Relaxed structures: P-31m Li2ZrF6(10-10) on P213 RuSi(100)

1 cell of Li2ZrF6(10-10) on 1 of RuSi(100), with [0001] along [010]; the film is strained by +2.0% and −4.2% in the plane and +1.0% along its normal. The learned potential PET-MAD placed the film on the substrate, for up to three pairs of terminations. DFT then relaxed up to 6 Å on each side of the interface, with the rest of the substrate held and the rest of the film rigid, and the same atoms of each slab alone.

The interface (30 F, 10 Li, 20 Ru, 20 Si and 5 Zr atoms), relaxed in r2SCAN+rVV10:
85
Lattice="4.7012 0 0 0 4.7012 0 0 0 57.6" pbc="T T F"
Ru 0.489 2.013 6.708
Si 2.884 2.802 6.739
Si 0.423 4.338 7.436
Ru 2.851 0.481 7.59
Si 4.277 1.938 8.93
Ru 1.84 2.915 8.923
Si 1.954 0.434 9.803
Ru 4.151 4.15 9.942
Ru 0.548 1.787 11.162
Si 2.766 2.766 11.314
Si 0.413 4.288 12.134
Ru 2.915 0.565 12.286
Ru 1.786 2.915 13.507
Si 4.288 1.938 13.659
Si 1.938 0.413 14.485
Ru 4.136 4.136 14.637
Ru 0.565 1.786 15.858
Si 2.763 2.763 16.01
Si 0.413 4.288 16.835
Ru 2.915 0.565 16.987
Ru 1.786 2.915 18.208
Si 4.288 1.938 18.36
Si 1.938 0.413 19.186
Ru 4.136 4.136 19.338
Ru 0.565 1.786 20.559
Si 2.763 2.763 20.711
Si 0.413 4.288 21.536
Ru 2.915 0.565 21.688
Ru 1.786 2.915 22.91
Si 4.288 1.938 23.061
Si 1.933 0.41 23.897
Ru 4.146 4.134 24.031
Ru 0.551 1.79 25.241
Si 2.741 2.791 25.399
Ru 2.889 0.581 26.295
Si 0.412 4.311 26.295
Ru 1.804 2.843 27.584
Si 4.253 1.987 27.819
Si 1.874 0.411 28.457
Ru 4.221 4.379 28.593
F 4.414 4.025 30.88
Li 3.177 0.884 31.006
F 1.985 2.35 31
F 4.304 1.604 32.349
F 2.078 0.087 32.355
Zr 0.841 3.2 32.367
Li 3.181 0.854 33.809
F 2.026 2.425 33.81
F 4.311 3.976 33.787
F 2.036 0.082 35.238
F 4.319 1.62 35.237
Li 3.181 3.205 35.231
Zr 0.829 0.854 36.664
F 2.028 2.472 36.665
F 4.336 3.933 36.663
F 2.042 0.092 38.093
F 4.313 1.609 38.092
Li 3.179 3.201 38.092
Li 3.18 0.851 39.527
F 2.042 2.443 39.526
F 4.314 3.958 39.522
F 2.028 0.121 40.954
F 4.336 1.582 40.952
Zr 0.829 3.204 40.953
Li 3.179 0.851 42.381
F 2.042 2.443 42.382
F 4.313 3.96 42.38
F 2.042 0.092 43.815
F 4.314 1.607 43.811
Li 3.18 3.201 43.816
Zr 0.829 0.854 45.242
F 2.028 2.472 45.242
F 4.336 3.933 45.241
F 2.04 0.082 46.67
F 4.315 1.62 46.668
Li 3.178 3.203 46.679
Li 3.177 0.852 48.079
F 2.024 2.427 48.131
F 4.33 3.977 48.129
F 4.267 1.636 49.549
F 2.091 0.069 49.551
Zr 0.827 3.205 49.576
Li 3.181 0.855 50.835
F 1.923 2.291 50.991
F 4.428 4.113 50.991

The strained slab of P-31m Li2ZrF6(10-10) alone (30 F, 10 Li and 5 Zr atoms), relaxed in r2SCAN+rVV10:
45
Lattice="4.7012 0 0 0 4.7012 0 0 0 33.6" pbc="T T F"
F 1.937 2.281 6.766
F 4.441 4.087 6.766
Li 3.189 0.834 6.911
F 2.1 0.053 8.205
F 4.279 1.614 8.205
Zr 0.839 3.184 8.181
F 2.036 2.407 9.629
F 4.343 3.961 9.628
Li 3.189 0.834 9.672
F 2.051 0.064 11.087
F 4.328 1.602 11.086
Li 3.19 3.184 11.07
Zr 0.839 0.835 12.512
F 2.038 2.453 12.512
F 4.346 3.913 12.51
F 2.052 0.073 13.94
F 4.323 1.59 13.939
Li 3.189 3.182 13.939
Li 3.19 0.832 15.374
F 2.052 2.424 15.373
F 4.324 3.939 15.37
F 2.038 0.102 16.801
F 4.346 1.563 16.799
Zr 0.839 3.185 16.801
Li 3.189 0.832 18.228
F 2.052 2.424 18.229
F 4.323 3.941 18.228
F 2.052 0.073 19.662
F 4.324 1.588 19.658
Li 3.19 3.182 19.663
Zr 0.839 0.835 21.089
F 2.038 2.453 21.09
F 4.346 3.913 21.088
F 2.05 0.063 22.517
F 4.325 1.601 22.516
Li 3.188 3.183 22.526
Li 3.188 0.833 23.927
F 2.034 2.408 23.978
F 4.34 3.958 23.976
F 2.101 0.05 25.398
F 4.277 1.617 25.396
Zr 0.837 3.186 25.423
Li 3.191 0.836 26.683
F 1.933 2.272 26.838
F 4.438 4.094 26.838
